Relaxed surfaces of RuAsSb (P212121)

Miller indices refer to the conventional cell with roughly a = 5.7 Å, b = 6.4 Å, c = 6.2 Å. A slab's termination, or an adsorbate's site, needn't be the most stable one. Unless it was free, the lattice is the bulk crystal's, which may come from another functional.

A (102) slab (12 As, 12 Ru and 12 Sb atoms), relaxed in RPBE:
36
Lattice="6.5367 0 0 0 13.189 0 0 0 20.9899" pbc="T T F"
As 4.237 1.043 7.321
Sb 5.57 4.516 7.271
Sb 4.185 7.844 7.36
As 5.613 10.999 7.391
Ru 6.344 2.083 7.901
Ru 3.24 5.471 7.917
Ru 0.02 8.771 7.875
Ru 3.442 11.96 7.883
Sb 2.365 2.98 7.994
As 0.878 6.446 8.087
Sb 0.941 12.909 8.072
As 2.347 9.749 8.182
As 5.605 2.86 10.034
As 4.208 6.15 10.009
Sb 5.624 9.633 10.118
Sb 4.201 12.909 10.148
Ru 3.354 3.815 10.441
Ru 6.455 7.122 10.434
Ru 0.086 0.625 10.549
Ru 3.187 10.506 10.556
Sb 0.932 4.719 10.842
Sb 2.356 7.995 10.872
As 2.337 1.579 10.955
As 0.939 11.479 10.981
As 5.615 7.879 12.808
Sb 4.21 4.719 12.918
As 4.147 11.182 12.902
Sb 5.633 1.459 12.996
Ru 3.075 2.356 13.089
Ru 0.173 5.668 13.107
Ru 3.288 8.858 13.115
Ru 6.509 12.157 13.073
As 2.345 6.63 13.599
Sb 0.917 9.784 13.63
As 0.968 3.397 13.669
Sb 2.302 13.112 13.719

A (102) slab with H added as an adsorbate (12 As, 1 H, 12 Ru and 12 Sb atoms), relaxed in RPBE with the first 20 atoms held:
37
Lattice="6.5367 0 0 0 13.189 0 0 0 20.9899" pbc="T T F"
Sb 5.57 4.516 6.021
As 4.237 1.043 6.071
Sb 4.185 7.844 6.11
As 5.613 10.999 6.141
Ru 0.02 8.771 6.625
Ru 3.442 11.96 6.633
Ru 6.344 2.083 6.651
Sb 2.365 2.98 6.744
Ru 3.24 5.471 6.667
As 0.878 6.446 6.837
Sb 0.941 12.909 6.822
As 2.347 9.749 6.932
As 5.605 2.86 8.784
As 4.208 6.15 8.759
Sb 5.624 9.633 8.868
Sb 4.201 12.909 8.898
Ru 3.354 3.815 9.191
Ru 6.455 7.122 9.184
Ru 0.086 0.625 9.299
Ru 3.187 10.506 9.306
Sb 0.93 4.717 9.61
Sb 2.357 7.991 9.613
As 2.335 1.579 9.693
As 0.931 11.463 9.717
As 5.594 7.897 11.543
As 4.12 11.237 11.634
Sb 4.212 4.746 11.681
Sb 5.609 1.485 11.834
Ru 3.067 2.394 11.824
Ru 0.171 5.698 11.861
Ru 3.274 8.888 11.858
Ru 6.45 12.235 11.929
Sb 0.906 9.838 12.245
As 0.961 3.418 12.441
As 2.351 6.656 12.357
Sb 2.279 13.17 12.402
H 5.996 12.252 13.503

A (102) slab with H added as an adsorbate (12 As, 1 H, 12 Ru and 12 Sb atoms), relaxed in RPBE with the first 20 atoms held:
37
Lattice="6.5367 0 0 0 13.189 0 0 0 20.9899" pbc="T T F"
Sb 5.57 4.516 6.021
As 4.237 1.043 6.071
Sb 4.185 7.844 6.11
As 5.613 10.999 6.141
Ru 0.02 8.771 6.625
Ru 3.442 11.96 6.633
Ru 6.344 2.083 6.651
Sb 2.365 2.98 6.744
Ru 3.24 5.471 6.667
As 0.878 6.446 6.837
Sb 0.941 12.909 6.822
As 2.347 9.749 6.932
As 5.605 2.86 8.784
As 4.208 6.15 8.759
Sb 5.624 9.633 8.868
Sb 4.201 12.909 8.898
Ru 3.354 3.815 9.191
Ru 6.455 7.122 9.184
Ru 0.086 0.625 9.299
Ru 3.187 10.506 9.306
Sb 0.924 4.728 9.587
Sb 2.357 7.993 9.613
As 2.341 1.58 9.72
As 0.948 11.479 9.726
As 5.626 7.847 11.543
Sb 5.619 1.406 11.744
Sb 4.198 4.678 11.663
As 4.144 11.153 11.679
Ru 6.528 12.117 11.819
Ru 3.108 2.281 11.851
Ru 0.155 5.639 11.853
Ru 3.306 8.819 11.859
As 2.341 6.591 12.346
Sb 0.929 9.739 12.349
Sb 2.313 13.063 12.529
As 0.926 3.31 12.566
H 0.65 3.203 14.081
